Relaxed structures from a DFT study of Sn on W's site beside a vacancy of S in free-standing monolayer 2H-WS2

They can include metastable forms and reference structures, such as a clean host or a free molecule. Learned potentials proposed many of the starting structures, and made any amorphous part.

A slab (S161SnW80, charge +1, net moment 1 μB), relaxed in r2SCAN+rVV10:
242
Lattice="28.5298 0 0 -14.2649 24.7075 0 0 0 19" pbc="T T F"
S 0 2.064 7.727
S -1.628 4.658 7.935
S 1.629 4.658 7.936
S 3.191 1.812 8
S 25.339 1.812 7.999
S 4.777 4.583 8.05
S 23.753 4.583 8.049
S -3.191 7.351 8.05
S 0 7.381 8.012
S 6.352 1.833 8.075
S 9.518 1.834 8.107
S 12.682 1.835 8.121
S 15.847 1.835 8.121
S 19.012 1.834 8.106
S 22.178 1.832 8.074
S 7.937 4.58 8.096
S 11.101 4.58 8.118
S 14.265 4.58 8.126
S 17.429 4.58 8.118
S 20.593 4.58 8.096
S 6.354 7.332 8.088
S 9.519 7.325 8.117
S 12.683 7.324 8.13
S 15.847 7.324 8.13
S 19.011 7.326 8.116
S 22.175 7.332 8.088
S 3.191 7.351 8.05
S -4.767 10.082 8.093
S -1.593 10.097 8.068
S 1.593 10.096 8.068
S 4.767 10.081 8.093
S 7.934 10.072 8.118
S 11.1 10.068 8.134
S 14.265 10.067 8.14
S 17.43 10.068 8.134
S 20.596 10.072 8.117
S -6.346 12.817 8.12
S -3.176 12.826 8.103
S 0 12.831 8.095
S 3.176 12.826 8.103
S 6.346 12.816 8.12
S 9.515 12.811 8.135
S 12.682 12.809 8.144
S 15.848 12.809 8.144
S 19.015 12.811 8.135
S 11.097 15.549 8.143
S 14.265 15.55 8.149
S 17.433 15.549 8.143
S -7.925 15.551 8.133
S -4.757 15.56 8.123
S -1.586 15.566 8.114
S 1.586 15.566 8.114
S 4.756 15.56 8.122
S 7.925 15.551 8.133
S -9.502 18.284 8.136
S -6.335 18.296 8.128
S -3.168 18.304 8.123
S 0 18.307 8.121
S 3.168 18.304 8.123
S 6.335 18.296 8.128
S 9.502 18.283 8.135
S 12.682 18.291 8.145
S 15.847 18.291 8.145
S -11.065 21.01 8.125
S -7.906 21.031 8.121
S -4.745 21.044 8.12
S -1.582 21.049 8.122
S 1.582 21.049 8.122
S 4.745 21.044 8.119
S 7.906 21.031 8.12
S 11.065 21.01 8.124
S -12.655 23.745 8.136
S 12.655 23.745 8.136
S -9.469 23.764 8.081
S -6.321 23.788 8.104
S -3.162 23.794 8.117
S 0 23.796 8.121
S 3.162 23.794 8.116
S 6.321 23.788 8.103
S 9.47 23.764 8.08
S 14.265 21.053 8.162
W -1.534 2.832 9.417
W 1.534 2.832 9.418
W 0 5.505 9.521
W 3.226 -0.001 9.617
W 6.348 0.006 9.649
W 22.182 0.006 9.649
W 25.304 -0.001 9.616
W 4.735 2.753 9.604
W 23.795 2.753 9.604
W -3.166 5.498 9.589
W 3.166 5.498 9.59
W 6.335 5.495 9.641
W 22.195 5.495 9.64
W -4.757 8.24 9.641
W -1.587 8.247 9.604
W 1.587 8.247 9.604
W 4.757 8.24 9.642
W 0 10.987 9.639
W 9.515 0.006 9.672
W 12.681 0.005 9.683
W 15.849 0.005 9.683
W 19.015 0.006 9.672
W 7.918 2.748 9.657
W 11.093 2.749 9.679
W 14.265 2.749 9.686
W 17.437 2.749 9.679
W 20.612 2.748 9.656
W 9.509 5.492 9.674
W 12.679 5.492 9.689
W 15.85 5.492 9.689
W 19.021 5.492 9.674
W 7.924 8.236 9.672
W 11.094 8.235 9.691
W 14.265 8.234 9.698
W 17.435 8.235 9.691
W 20.606 8.235 9.671
W -6.34 10.981 9.674
W -3.171 10.985 9.651
W 3.171 10.985 9.652
W 6.34 10.981 9.674
W 9.51 10.978 9.693
W 12.68 10.977 9.704
W 15.85 10.977 9.704
W 19.02 10.978 9.693
W -7.923 13.722 9.694
W -4.754 13.726 9.679
W -1.585 13.729 9.668
W 1.585 13.729 9.667
W 4.754 13.726 9.679
W 7.923 13.722 9.694
W 11.095 13.721 9.706
W 14.265 13.72 9.71
W 17.435 13.721 9.706
W -9.505 16.46 9.702
W -6.336 16.468 9.693
W -3.168 16.473 9.684
W 0 16.474 9.68
W 3.168 16.473 9.684
W 6.336 16.468 9.692
W 9.505 16.46 9.702
W 12.677 16.465 9.71
W 15.852 16.465 9.71
W -11.082 19.197 9.701
W -7.915 19.21 9.693
W -4.75 19.217 9.688
W -1.584 19.219 9.686
W 1.584 19.219 9.686
W 4.75 19.217 9.687
W 7.915 19.209 9.692
W 11.082 19.197 9.7
W 14.265 19.214 9.711
W -12.619 21.917 9.702
W 12.619 21.917 9.702
W -9.49 21.956 9.678
W -6.328 21.964 9.678
W -3.166 21.966 9.683
W 0 21.966 9.685
W 3.166 21.966 9.683
W 6.328 21.964 9.677
W 9.49 21.956 9.677
Sn 0 0.314 9.807
S 3.035 1.875 11.098
S 25.494 1.875 11.097
S -1.526 4.539 11.086
S 1.526 4.54 11.087
S 0 7.296 11.138
S 6.302 1.846 11.2
S 9.496 1.838 11.233
S 12.676 1.835 11.246
S 15.854 1.835 11.246
S 19.034 1.838 11.232
S 22.228 1.846 11.199
S 4.723 4.571 11.174
S 7.905 4.577 11.219
S 11.086 4.576 11.245
S 17.444 4.576 11.244
S 20.625 4.577 11.219
S 23.806 4.571 11.173
S -3.151 7.307 11.174
S 3.15 7.307 11.174
S 6.324 7.315 11.216
S 9.5 7.316 11.243
S 19.03 7.316 11.243
S 22.206 7.314 11.215
S -4.744 10.057 11.219
S -1.579 10.052 11.194
S 1.579 10.052 11.194
S 4.744 10.057 11.22
S 7.915 10.058 11.243
S 20.615 10.058 11.243
S -6.331 12.803 11.247
S -3.164 12.802 11.23
S 0 12.801 11.221
S 3.164 12.802 11.23
S 6.331 12.803 11.247
S -4.748 15.551 11.249
S -1.582 15.551 11.241
S 1.582 15.551 11.241
S 4.748 15.551 11.249
S -3.166 18.301 11.25
S 0 18.301 11.247
S 3.166 18.301 11.249
S -7.906 21.05 11.246
S -4.749 21.052 11.247
S -1.584 21.051 11.248
S 1.584 21.051 11.248
S 4.749 21.052 11.246
S 7.906 21.05 11.245
S -9.489 23.815 11.217
S -6.341 23.806 11.229
S -3.172 23.8 11.243
S 0 23.798 11.248
S 3.172 23.8 11.243
S 6.341 23.806 11.228
S 9.489 23.815 11.216
S 14.265 4.576 11.252
S 12.676 7.317 11.257
S 15.854 7.317 11.257
S 11.09 10.059 11.26
S 14.265 10.06 11.266
S 17.44 10.059 11.26
S 9.504 12.803 11.261
S 12.678 12.804 11.271
S 15.852 12.804 11.271
S 19.026 12.803 11.261
S -7.915 15.548 11.261
S 7.915 15.548 11.26
S 11.089 15.549 11.27
S 17.44 15.549 11.27
S 14.265 15.55 11.273
S -9.494 18.29 11.263
S -6.33 18.299 11.255
S 6.33 18.299 11.255
S 9.494 18.29 11.262
S 12.674 18.296 11.27
S 15.855 18.296 11.27
S -11.044 21.02 11.263
S 11.044 21.019 11.262
S 14.265 21.06 11.255
S -12.574 23.748 11.264
S 12.574 23.748 11.263

A slab (S71SnW35, net moment 2 μB), relaxed in rev-vdW-DF2:
107
Lattice="19.0394 0 0 -9.5197 16.4886 0 0 0 19" pbc="T T F"
S 0 2.07 7.717
S -1.622 4.651 7.94
S 1.623 4.651 7.94
S 3.185 1.821 8.006
S 15.856 1.821 8.006
S 4.773 4.584 8.047
S 14.267 4.584 8.047
S -3.186 7.348 8.044
S 3.187 7.348 8.044
S 0 7.379 8.009
S 6.347 1.837 8.062
S 9.52 1.838 8.074
S 12.693 1.837 8.062
S 7.936 4.582 8.076
S 11.104 4.582 8.076
S 6.353 7.332 8.074
S 9.52 7.328 8.086
S 12.687 7.332 8.074
S -4.76 10.076 8.076
S -1.59 10.097 8.054
S 1.59 10.097 8.054
S 4.76 10.076 8.076
S 7.936 10.074 8.096
S 11.104 10.074 8.096
S -6.33 12.805 8.088
S -3.169 12.828 8.077
S 0 12.835 8.066
S 3.17 12.828 8.076
S 6.33 12.804 8.088
S 9.52 12.825 8.13
S -7.939 15.539 8.132
S 7.94 15.539 8.132
S -4.743 15.558 8.062
S -1.584 15.578 8.071
S 1.584 15.578 8.071
S 4.744 15.558 8.062
W -1.536 2.833 9.449
W 1.536 2.833 9.448
W 0 5.509 9.538
W 3.21 0.007 9.622
W 6.346 0.004 9.642
W 9.52 0.007 9.648
W 12.695 0.004 9.642
W 15.83 0.007 9.622
W 7.928 2.749 9.648
W 11.113 2.749 9.648
W 4.739 2.755 9.616
W 14.301 2.755 9.616
W -3.163 5.503 9.604
W 3.164 5.503 9.604
W 6.34 5.497 9.642
W 12.7 5.497 9.642
W -4.755 8.24 9.643
W 4.756 8.24 9.643
W -1.585 8.253 9.612
W 1.586 8.253 9.612
W -3.168 10.993 9.647
W 0 10.998 9.635
W 3.168 10.993 9.647
W -1.582 13.745 9.647
W 1.583 13.745 9.647
W 9.52 5.493 9.656
W 7.93 8.238 9.663
W 11.11 8.238 9.663
W -6.332 10.979 9.666
W 6.333 10.978 9.666
W 9.52 10.98 9.681
W -7.89 13.688 9.693
W -4.749 13.738 9.66
W 4.75 13.738 9.66
W 7.89 13.688 9.693
Sn 0.001 0.364 9.837
S 3.045 1.877 11.13
S 15.995 1.877 11.13
S -1.528 4.55 11.123
S 1.529 4.55 11.123
S 6.316 1.842 11.211
S 9.52 1.837 11.224
S 12.724 1.842 11.211
S 4.732 4.577 11.196
S 7.923 4.578 11.224
S 11.117 4.578 11.224
S 14.308 4.577 11.196
S -3.151 7.315 11.197
S 0 7.307 11.163
S 3.152 7.315 11.197
S 6.333 7.318 11.227
S 9.52 7.319 11.236
S 12.707 7.318 11.227
S -4.739 10.06 11.23
S -1.578 10.067 11.208
S 1.578 10.067 11.208
S 4.74 10.06 11.23
S 7.923 10.061 11.246
S 11.117 10.061 11.246
S -3.157 12.823 11.227
S 0 12.824 11.221
S 3.158 12.823 11.227
S -4.751 15.59 11.224
S -1.588 15.581 11.221
S 1.588 15.581 11.221
S 4.751 15.59 11.224
S -6.3 12.791 11.258
S 6.301 12.791 11.258
S 9.52 12.81 11.254
S -7.843 15.513 11.283
S 7.844 15.513 11.283

A slab (S161SnW80, net moment 2 μB), relaxed in r2SCAN+rVV10:
242
Lattice="28.5298 0 0 -14.2649 24.7075 0 0 0 19" pbc="T T F"
S -0.005 2.066 7.726
S 3.181 1.82 8.037
S 25.347 1.818 8.03
S 1.621 4.642 7.97
S -1.622 4.653 7.966
S 0.001 7.378 8.039
S 6.341 1.832 8.104
S 9.51 1.833 8.132
S 12.68 1.833 8.142
S 15.849 1.834 8.142
S 19.018 1.833 8.13
S 22.187 1.833 8.1
S 4.77 4.581 8.08
S 7.93 4.577 8.122
S 11.096 4.576 8.14
S 14.264 4.576 8.145
S 17.432 4.577 8.139
S 20.599 4.578 8.12
S 23.76 4.583 8.077
S -3.187 7.35 8.075
S 3.187 7.346 8.077
S 6.349 7.328 8.112
S 9.514 7.321 8.136
S 12.681 7.319 8.146
S 15.848 7.32 8.146
S 19.015 7.322 8.135
S 22.181 7.329 8.111
S -4.763 10.08 8.112
S -1.591 10.096 8.089
S 1.592 10.095 8.09
S 4.763 10.079 8.113
S 7.93 10.068 8.133
S 11.097 10.064 8.145
S 14.265 10.063 8.149
S 17.432 10.064 8.145
S 20.6 10.069 8.132
S -6.343 12.815 8.132
S -3.173 12.826 8.119
S 0 12.831 8.112
S 3.174 12.825 8.12
S 6.343 12.815 8.133
S 9.512 12.809 8.143
S 12.681 12.806 8.149
S 15.849 12.806 8.149
S 19.018 12.808 8.143
S 11.094 15.549 8.147
S 14.265 15.548 8.15
S 17.436 15.548 8.147
S -7.922 15.552 8.141
S -4.754 15.561 8.134
S -1.585 15.567 8.129
S 1.586 15.567 8.129
S 4.755 15.561 8.134
S 7.923 15.552 8.141
S -9.499 18.286 8.141
S -6.334 18.299 8.139
S -3.168 18.306 8.137
S 0 18.309 8.136
S 3.168 18.306 8.137
S 6.335 18.299 8.138
S 9.501 18.287 8.141
S 12.679 18.289 8.146
S 15.852 18.288 8.146
S -11.069 21.015 8.128
S -7.912 21.037 8.134
S -4.748 21.047 8.136
S 4.748 21.047 8.135
S 7.912 21.037 8.133
S 11.073 21.018 8.126
S -1.583 21.051 8.139
S 1.583 21.051 8.139
S -12.667 23.746 8.133
S -9.486 23.773 8.102
S -6.331 23.791 8.126
S -3.167 23.795 8.138
S -0.001 23.797 8.141
S 3.165 23.795 8.137
S 6.329 23.79 8.124
S 9.481 23.77 8.096
S 12.671 23.757 8.136
S 14.265 21.037 8.158
W -1.527 2.833 9.454
W 1.526 2.825 9.467
W 3.203 0.007 9.637
W 25.32 0.001 9.63
W 4.73 2.754 9.637
W 23.8 2.755 9.632
W -3.162 5.501 9.617
W 0.001 5.507 9.551
W 3.16 5.498 9.62
W -1.585 8.249 9.629
W 1.586 8.249 9.63
W 6.336 0.003 9.674
W 9.508 0.004 9.695
W 12.679 0.003 9.704
W 15.85 0.003 9.703
W 19.021 0.005 9.693
W 22.192 0.003 9.67
W 7.912 2.746 9.683
W 11.089 2.747 9.701
W 14.265 2.747 9.706
W 17.44 2.747 9.7
W 20.617 2.746 9.68
W 6.33 5.494 9.668
W 9.505 5.49 9.696
W 12.678 5.489 9.707
W 15.851 5.49 9.707
W 19.025 5.49 9.694
W 22.199 5.494 9.665
W -4.753 8.242 9.664
W 4.753 8.24 9.665
W 7.921 8.235 9.691
W 11.093 8.233 9.706
W 14.265 8.233 9.711
W 17.437 8.233 9.705
W 20.608 8.235 9.69
W -6.338 10.982 9.689
W -3.169 10.987 9.67
W 0 10.99 9.659
W 3.17 10.987 9.671
W 6.338 10.982 9.69
W 9.508 10.978 9.704
W 12.679 10.976 9.711
W 15.85 10.976 9.711
W 19.022 10.978 9.704
W -7.922 13.722 9.703
W -4.753 13.728 9.692
W -1.584 13.731 9.683
W 1.585 13.731 9.684
W 4.754 13.728 9.693
W 7.922 13.723 9.703
W 11.093 13.72 9.71
W 14.265 13.72 9.713
W 17.437 13.72 9.71
W -9.503 16.461 9.707
W -6.336 16.469 9.702
W -3.168 16.474 9.697
W 0 16.476 9.695
W 3.169 16.474 9.697
W 6.337 16.47 9.702
W 9.505 16.463 9.707
W 12.677 16.463 9.71
W 15.853 16.463 9.711
W -11.08 19.199 9.704
W -7.917 19.211 9.702
W -4.751 19.218 9.701
W -1.584 19.22 9.701
W 1.584 19.22 9.7
W 4.752 19.218 9.7
W 7.918 19.211 9.701
W 11.081 19.203 9.703
W 14.266 19.204 9.71
W -12.637 21.909 9.705
W 12.641 21.911 9.704
W -9.499 21.957 9.69
W -6.334 21.964 9.695
W -3.169 21.966 9.701
W 0 21.966 9.703
W 3.169 21.966 9.7
W 6.334 21.964 9.693
W 9.501 21.959 9.688
Sn 0.015 0.342 9.767
S 3.036 1.873 11.136
S 25.498 1.87 11.124
S -1.525 4.544 11.119
S 1.523 4.543 11.124
S 6.297 1.841 11.227
S 22.234 1.842 11.223
S 4.719 4.574 11.205
S 7.903 4.576 11.244
S 20.627 4.576 11.242
S 23.81 4.573 11.201
S -3.149 7.311 11.2
S 0 7.301 11.165
S 3.148 7.31 11.201
S 6.322 7.317 11.238
S 22.208 7.316 11.237
S -4.744 10.061 11.238
S -1.579 10.057 11.216
S 1.579 10.057 11.216
S 4.744 10.061 11.239
S -3.164 12.807 11.245
S 0 12.805 11.239
S 3.165 12.807 11.246
S -9.512 23.812 11.235
S -6.35 23.802 11.25
S 6.349 23.803 11.247
S 9.509 23.813 11.233
S 9.492 1.835 11.256
S 12.675 1.833 11.266
S 15.855 1.833 11.266
S 19.038 1.835 11.254
S 11.085 4.575 11.265
S 14.265 4.575 11.27
S 17.445 4.575 11.263
S 9.499 7.317 11.261
S 12.676 7.318 11.271
S 15.854 7.318 11.271
S 19.031 7.317 11.26
S 7.915 10.061 11.258
S 11.09 10.061 11.27
S 14.265 10.061 11.274
S 17.44 10.061 11.27
S 20.614 10.06 11.257
S -6.332 12.806 11.258
S 6.333 12.806 11.259
S 9.504 12.806 11.269
S 12.678 12.806 11.274
S 15.852 12.805 11.274
S 19.026 12.805 11.268
S -7.917 15.55 11.267
S 11.09 15.55 11.272
S 17.44 15.549 11.272
S -4.749 15.553 11.261
S -1.582 15.554 11.255
S 1.583 15.554 11.255
S 4.75 15.554 11.261
S 7.918 15.551 11.267
S 14.265 15.55 11.274
S -9.497 18.29 11.268
S -6.333 18.3 11.265
S -3.167 18.302 11.263
S 0 18.302 11.262
S 3.168 18.303 11.262
S 6.334 18.301 11.265
S 9.499 18.292 11.268
S 12.674 18.294 11.27
S 15.857 18.293 11.271
S -11.058 21.021 11.27
S -7.916 21.05 11.258
S 11.061 21.026 11.269
S 14.265 21.042 11.258
S -4.753 21.051 11.262
S -1.585 21.05 11.264
S 1.586 21.05 11.264
S 4.754 21.051 11.261
S 7.917 21.051 11.256
S -12.612 23.745 11.268
S -3.175 23.797 11.263
S 0 23.796 11.266
S 3.175 23.798 11.261
S 12.616 23.761 11.259

A slab (S71SnW35, charge -1, net moment 1 μB), relaxed in rev-vdW-DF2:
107
Lattice="19.0394 0 0 -9.5197 16.4886 0 0 0 19" pbc="T T F"
S 0.002 2.068 7.721
S 3.195 1.832 8.022
S 15.846 1.831 8.021
S -1.62 4.64 7.97
S 1.622 4.64 7.971
S 0 7.374 8.038
S 6.35 1.839 8.09
S 9.52 1.838 8.104
S 12.691 1.838 8.089
S 4.774 4.589 8.074
S 7.937 4.583 8.106
S 11.104 4.583 8.106
S 14.267 4.589 8.074
S -3.182 7.345 8.072
S 3.183 7.345 8.072
S 6.352 7.333 8.104
S 9.52 7.33 8.117
S 12.688 7.333 8.104
S -4.753 10.07 8.103
S -1.587 10.093 8.082
S 1.587 10.093 8.082
S 4.754 10.07 8.103
S 7.936 10.076 8.12
S 11.104 10.076 8.12
S -6.308 12.791 8.097
S -3.162 12.825 8.099
S 0 12.833 8.093
S 3.162 12.824 8.099
S 6.308 12.789 8.096
S -7.914 15.503 8.113
S 7.912 15.5 8.111
S -4.748 15.562 8.085
S -1.583 15.578 8.096
S 1.584 15.578 8.096
S 4.748 15.561 8.084
S 9.52 12.839 8.153
W -1.539 2.812 9.475
W 1.541 2.812 9.477
W 3.199 0.032 9.632
W 15.842 0.03 9.631
W 4.741 2.759 9.64
W 14.3 2.758 9.639
W -3.16 5.502 9.63
W 0.001 5.506 9.566
W 3.162 5.502 9.631
W -1.584 8.25 9.641
W 1.584 8.25 9.641
W 6.344 0.002 9.665
W 9.52 0.005 9.675
W 12.696 0.002 9.664
Sn 0.001 0.365 9.745
W 7.928 2.749 9.677
W 11.113 2.749 9.676
W 6.341 5.498 9.672
W 9.52 5.495 9.686
W 12.7 5.498 9.671
W -4.751 8.237 9.672
W 4.751 8.237 9.672
W 7.929 8.242 9.69
W 11.111 8.242 9.69
W -6.327 10.978 9.689
W -3.163 10.991 9.673
W 0 10.996 9.663
W 3.163 10.991 9.673
W 6.327 10.977 9.689
W 9.52 10.989 9.7
W -7.853 13.691 9.696
W -4.745 13.733 9.678
W -1.581 13.745 9.673
W 1.581 13.745 9.673
W 4.745 13.732 9.677
W 7.852 13.69 9.695
S -1.527 4.537 11.146
S 1.528 4.538 11.147
S 6.314 1.84 11.235
S 12.727 1.839 11.235
S 3.054 1.876 11.16
S 15.987 1.875 11.158
S 4.731 4.578 11.224
S 14.31 4.577 11.223
S -3.148 7.311 11.226
S 0 7.302 11.192
S 3.149 7.311 11.226
S -1.577 10.065 11.236
S 1.577 10.065 11.236
S 0 12.824 11.246
S 9.52 12.842 11.248
S -4.768 15.594 11.234
S -1.591 15.581 11.246
S 1.592 15.581 11.246
S 4.769 15.594 11.233
S 9.521 1.836 11.251
S 7.923 4.578 11.253
S 11.118 4.578 11.253
S 6.333 7.321 11.255
S 9.52 7.323 11.263
S 12.708 7.321 11.254
S -4.737 10.059 11.254
S 4.737 10.059 11.255
S 7.925 10.071 11.268
S 11.115 10.071 11.268
S -6.291 12.79 11.279
S -3.156 12.824 11.251
S 3.157 12.824 11.251
S 6.291 12.789 11.278
S -7.86 15.509 11.27
S 7.86 15.507 11.269

A slab (S161SnW80, charge -1, net moment 1 μB), relaxed in r2SCAN+rVV10:
242
Lattice="28.5298 0 0 -14.2649 24.7075 0 0 0 19" pbc="T T F"
S 0.001 2.052 7.703
S 3.196 1.83 8.013
S 25.335 1.829 8.012
S -1.619 4.634 7.961
S 1.621 4.634 7.961
S 0 7.373 8.032
S 6.349 1.833 8.101
S 9.516 1.832 8.141
S 19.014 1.832 8.14
S 22.181 1.833 8.1
S 4.774 4.587 8.074
S 7.935 4.579 8.127
S 20.595 4.579 8.126
S 23.757 4.587 8.073
S -3.186 7.348 8.071
S 3.187 7.348 8.072
S 6.352 7.332 8.117
S 22.178 7.331 8.116
S -4.764 10.081 8.118
S -1.591 10.096 8.091
S 1.591 10.096 8.091
S 4.764 10.081 8.119
S 7.932 10.071 8.147
S 20.598 10.071 8.147
S -6.343 12.816 8.146
S -3.173 12.827 8.129
S 0 12.832 8.12
S 3.174 12.827 8.129
S 6.343 12.816 8.146
S -4.753 15.561 8.149
S -1.585 15.568 8.142
S 1.585 15.568 8.142
S 4.753 15.56 8.149
S -9.493 18.281 8.149
S 6.329 18.296 8.15
S 9.493 18.28 8.149
S -11.049 21.002 8.114
S -7.901 21.034 8.135
S -4.742 21.045 8.147
S 4.742 21.044 8.147
S 7.901 21.034 8.135
S 11.049 21.002 8.113
S -12.651 23.717 8.094
S 12.652 23.716 8.093
S -9.488 23.776 8.094
S -6.326 23.789 8.129
S 6.326 23.789 8.128
S 9.488 23.775 8.093
S 12.682 1.833 8.16
S 15.848 1.833 8.159
S 11.1 4.577 8.156
S 14.265 4.577 8.166
S 17.43 4.577 8.156
S 9.518 7.323 8.151
S 12.683 7.321 8.168
S 15.847 7.321 8.168
S 19.012 7.323 8.15
S 11.099 10.066 8.167
S 14.265 10.064 8.173
S 17.431 10.066 8.166
S 9.512 12.809 8.162
S 12.681 12.807 8.171
S 15.849 12.807 8.171
S 19.018 12.81 8.162
S -7.919 15.55 8.156
S 7.919 15.549 8.156
S 11.093 15.548 8.162
S 14.265 15.549 8.166
S 17.437 15.548 8.162
S -6.329 18.296 8.15
S -3.165 18.305 8.152
S 0 18.308 8.152
S 3.165 18.305 8.152
S 12.678 18.289 8.15
S 15.852 18.289 8.15
S -1.581 21.05 8.155
S 1.581 21.05 8.155
S 14.265 21.05 8.157
S -3.163 23.794 8.152
S 0 23.796 8.159
S 3.163 23.794 8.151
W -1.536 2.802 9.452
W 1.537 2.802 9.453
W 0.001 5.501 9.541
W 3.192 0.033 9.612
W 25.338 0.033 9.611
W 4.732 2.757 9.626
W 23.799 2.757 9.626
W -3.157 5.498 9.61
W 3.158 5.498 9.61
W -1.583 8.245 9.625
W 1.584 8.245 9.626
W 6.335 0.001 9.668
W 9.508 0.003 9.703
W 12.679 0.002 9.72
W 15.851 0.002 9.72
W 19.022 0.003 9.702
W 22.195 0 9.667
Sn 0.001 0.354 9.673
W 7.913 2.747 9.686
W 11.09 2.746 9.716
W 14.265 2.746 9.725
W 17.44 2.746 9.715
W 20.617 2.747 9.685
W 6.331 5.494 9.668
W 9.504 5.49 9.708
W 12.678 5.49 9.727
W 15.852 5.49 9.727
W 19.026 5.49 9.707
W 22.199 5.494 9.668
W -4.75 8.239 9.666
W 4.75 8.24 9.666
W 7.921 8.236 9.702
W 11.093 8.234 9.726
W 14.265 8.234 9.734
W 17.438 8.234 9.725
W 20.61 8.236 9.701
W -6.336 10.981 9.701
W -3.168 10.986 9.676
W 0 10.988 9.662
W 3.168 10.986 9.676
W 6.336 10.981 9.701
W 9.507 10.979 9.723
W 12.679 10.979 9.734
W 15.851 10.979 9.734
W 19.023 10.979 9.722
W -7.92 13.722 9.719
W -4.752 13.727 9.705
W -1.584 13.73 9.694
W 1.584 13.73 9.694
W 4.752 13.727 9.705
W 7.92 13.722 9.719
W 11.093 13.723 9.729
W 14.265 13.723 9.733
W 17.437 13.723 9.729
W -9.501 16.461 9.72
W -6.333 16.469 9.716
W -3.167 16.473 9.712
W 0 16.474 9.71
W 3.167 16.473 9.712
W 6.333 16.469 9.716
W 9.501 16.461 9.72
W 12.676 16.468 9.722
W 15.854 16.468 9.722
W -11.075 19.201 9.705
W -7.912 19.212 9.709
W -4.749 19.217 9.714
W -1.583 19.219 9.717
W 1.583 19.219 9.717
W 4.749 19.217 9.714
W 7.912 19.211 9.708
W 11.075 19.2 9.705
W 14.265 19.213 9.708
W -12.602 21.916 9.683
W 12.602 21.915 9.682
W -9.494 21.954 9.683
W -6.331 21.964 9.7
W -3.167 21.964 9.715
W 0 21.965 9.72
W 3.167 21.964 9.715
W 6.331 21.964 9.699
W 9.494 21.954 9.682
S 3.044 1.874 11.127
S 25.487 1.873 11.126
S -1.523 4.529 11.108
S 1.523 4.529 11.108
S 6.292 1.84 11.221
S 22.238 1.84 11.22
S 4.715 4.574 11.198
S 7.897 4.574 11.249
S 20.633 4.574 11.249
S 23.816 4.573 11.197
S -3.143 7.304 11.196
S 0 7.292 11.158
S 3.144 7.304 11.197
S 6.316 7.314 11.242
S 22.214 7.313 11.241
S -1.577 10.05 11.217
S -4.739 10.055 11.244
S 1.577 10.05 11.217
S 4.739 10.056 11.244
S 0 12.8 11.246
S 14.265 21.076 11.229
S -12.627 23.748 11.228
S 12.626 23.748 11.227
S -9.531 23.821 11.216
S 9.531 23.82 11.216
S 9.487 1.834 11.264
S 12.673 1.832 11.283
S 15.857 1.832 11.283
S 19.043 1.834 11.263
S 11.082 4.574 11.28
S 14.265 4.574 11.289
S 17.449 4.574 11.279
S 9.494 7.316 11.275
S 12.675 7.317 11.292
S 15.856 7.318 11.292
S 19.036 7.316 11.274
S 7.911 10.06 11.272
S 11.087 10.062 11.29
S 14.265 10.063 11.297
S 17.443 10.062 11.29
S 20.619 10.059 11.271
S -6.329 12.804 11.272
S -3.162 12.802 11.255
S 3.162 12.802 11.255
S 6.329 12.804 11.272
S 9.502 12.808 11.286
S 12.677 12.81 11.295
S 15.853 12.81 11.295
S 19.028 12.807 11.286
S -7.915 15.551 11.282
S -4.748 15.552 11.274
S -1.582 15.55 11.269
S 1.582 15.55 11.269
S 4.748 15.552 11.274
S 7.915 15.551 11.282
S 11.09 15.557 11.287
S 14.265 15.56 11.287
S 17.44 15.557 11.287
S -9.495 18.295 11.274
S -6.333 18.302 11.277
S -3.167 18.301 11.278
S 0 18.3 11.278
S 3.167 18.301 11.278
S 6.333 18.302 11.277
S 9.495 18.295 11.274
S 12.676 18.308 11.273
S 15.854 18.308 11.273
S -11.049 21.026 11.266
S -1.586 21.049 11.281
S 1.586 21.049 11.281
S 11.049 21.026 11.266
S -7.916 21.055 11.259
S -4.755 21.052 11.273
S 4.755 21.052 11.273
S 7.916 21.055 11.259
S -6.358 23.804 11.252
S -3.179 23.797 11.276
S 0 23.795 11.283
S 3.179 23.797 11.275
S 6.358 23.804 11.251
